Relaxed surfaces of Mn2Rh2Sb (P4/nmm)

Miller indices refer to the conventional cell with roughly a = 4.2 Å, c = 9.1 Å. A slab's termination, or an adsorbate's site, needn't be the most stable one. Unless it was free, the lattice is the bulk crystal's, which may come from another functional.

A (001) slab (8 Mn, 8 Rh and 4 Sb atoms, net moment 0.9 μB), relaxed in RPBE:
20
Lattice="4.1709 0 0 0 4.1709 0 0 0 30.9655" pbc="T T F"
Sb 1.043 1.043 7.101
Mn 3.128 3.128 7.295
Rh 3.128 1.043 8.902
Rh 1.043 3.128 8.902
Mn 3.128 3.128 10.612
Mn 1.043 1.043 10.651
Rh 3.128 1.043 12.335
Rh 1.043 3.128 12.335
Mn 1.043 1.043 14.06
Sb 3.128 3.128 14.098
Sb 1.043 1.043 16.867
Mn 3.128 3.128 16.905
Rh 3.128 1.043 18.631
Rh 1.043 3.128 18.631
Mn 3.128 3.128 20.314
Mn 1.043 1.043 20.354
Rh 3.128 1.043 22.063
Rh 1.043 3.128 22.063
Mn 1.043 1.043 23.67
Sb 3.128 3.128 23.865

A (001) slab with O added as an adsorbate (16 Mn, 1 O, 16 Rh and 8 Sb atoms, net moment 0.6 μB), relaxed in RPBE with the first 32 atoms held:
41
Lattice="4.1709 4.1709 0 -4.1709 4.1709 0 0 0 30.9655" pbc="T T F"
Sb 1.043 1.043 5.851
Sb 1.043 5.214 5.851
Mn -1.043 3.128 6.045
Mn 3.128 3.128 6.045
Rh -1.043 1.043 7.652
Rh -3.128 3.128 7.652
Rh 1.043 3.128 7.652
Rh -1.043 5.214 7.652
Mn 1.043 1.043 9.401
Mn -1.043 3.128 9.362
Mn 3.128 3.128 9.362
Mn 1.043 5.214 9.401
Rh -1.043 1.043 11.085
Rh -3.128 3.128 11.085
Rh 1.043 3.128 11.085
Rh -1.043 5.214 11.085
Mn 1.043 1.043 12.81
Sb -1.043 3.128 12.848
Sb 3.128 3.128 12.848
Mn 1.043 5.214 12.81
Sb 1.043 1.043 15.617
Sb 1.043 5.214 15.617
Mn -1.043 3.128 15.655
Mn 3.128 3.128 15.655
Rh -1.043 1.043 17.381
Rh -3.128 3.128 17.381
Rh 1.043 3.128 17.381
Rh -1.043 5.214 17.381
Mn 1.043 1.043 19.104
Mn -1.043 3.128 19.064
Mn 3.128 3.128 19.064
Mn 1.043 5.214 19.104
Rh -1.009 1.027 20.773
Rh 1.075 3.098 20.84
Rh -3.144 3.162 20.773
Rh -1.073 5.246 20.84
Mn 1.07 5.24 22.337
Sb -1.049 3.122 22.507
Mn 0.982 0.982 22.611
Sb 3.071 3.071 22.721
O 1.866 1.866 23.944

A (001) slab with CO added as an adsorbate (1 C, 16 Mn, 1 O, 16 Rh and 8 Sb atoms, net moment 0.1 μB), relaxed in RPBE with the first 32 atoms held:
42
Lattice="4.1709 4.1709 0 -4.1709 4.1709 0 0 0 30.9655" pbc="T T F"
Sb 1.043 1.043 5.851
Sb 1.043 5.214 5.851
Mn -1.043 3.128 6.045
Mn 3.128 3.128 6.045
Rh -1.043 1.043 7.652
Rh -3.128 3.128 7.652
Rh 1.043 3.128 7.652
Rh -1.043 5.214 7.652
Mn 1.043 1.043 9.401
Mn -1.043 3.128 9.362
Mn 3.128 3.128 9.362
Mn 1.043 5.214 9.401
Rh -1.043 1.043 11.085
Rh -3.128 3.128 11.085
Rh 1.043 3.128 11.085
Rh -1.043 5.214 11.085
Mn 1.043 1.043 12.81
Sb -1.043 3.128 12.848
Sb 3.128 3.128 12.848
Mn 1.043 5.214 12.81
Sb 1.043 1.043 15.617
Sb 1.043 5.214 15.617
Mn -1.043 3.128 15.655
Mn 3.128 3.128 15.655
Rh -1.043 1.043 17.381
Rh -3.128 3.128 17.381
Rh 1.043 3.128 17.381
Rh -1.043 5.214 17.381
Mn 1.043 1.043 19.104
Mn -1.043 3.128 19.064
Mn 3.128 3.128 19.064
Mn 1.043 5.214 19.104
Rh -1.001 1.043 20.809
Rh 1.043 3.087 20.809
Rh -3.128 3.17 20.809
Rh -1.084 5.214 20.809
Mn 1.043 5.214 22.325
Mn 1.043 1.043 22.637
Sb -1.043 3.128 22.582
Sb 3.128 3.128 22.582
C 1.043 1.044 24.584
O 1.043 1.046 25.745

A (001) slab (16 Mn, 16 Rh and 8 Sb atoms, net moment 1.7 μB), relaxed in RPBE with the first 32 atoms held:
40
Lattice="4.1709 4.1709 0 -4.1709 4.1709 0 0 0 30.9655" pbc="T T F"
Sb 1.043 1.043 5.851
Sb 1.043 5.214 5.851
Mn -1.043 3.128 6.045
Mn 3.128 3.128 6.045
Rh -1.043 1.043 7.652
Rh -3.128 3.128 7.652
Rh 1.043 3.128 7.652
Rh -1.043 5.214 7.652
Mn 1.043 1.043 9.401
Mn -1.043 3.128 9.362
Mn 3.128 3.128 9.362
Mn 1.043 5.214 9.401
Rh -1.043 1.043 11.085
Rh -3.128 3.128 11.085
Rh 1.043 3.128 11.085
Rh -1.043 5.214 11.085
Mn 1.043 1.043 12.81
Sb -1.043 3.128 12.848
Sb 3.128 3.128 12.848
Mn 1.043 5.214 12.81
Sb 1.043 1.043 15.617
Sb 1.043 5.214 15.617
Mn -1.043 3.128 15.655
Mn 3.128 3.128 15.655
Rh -1.043 1.043 17.381
Rh -3.128 3.128 17.381
Rh 1.043 3.128 17.381
Rh -1.043 5.214 17.381
Mn 1.043 1.043 19.104
Mn -1.043 3.128 19.064
Mn 3.128 3.128 19.064
Mn 1.043 5.214 19.104
Rh 1.043 3.13 20.82
Rh -1.041 5.214 20.82
Rh 3.127 5.214 20.82
Rh 1.043 7.297 20.82
Mn 1.043 1.043 22.426
Mn 1.043 5.214 22.432
Sb -1.043 3.128 22.62
Sb 3.128 3.128 22.62
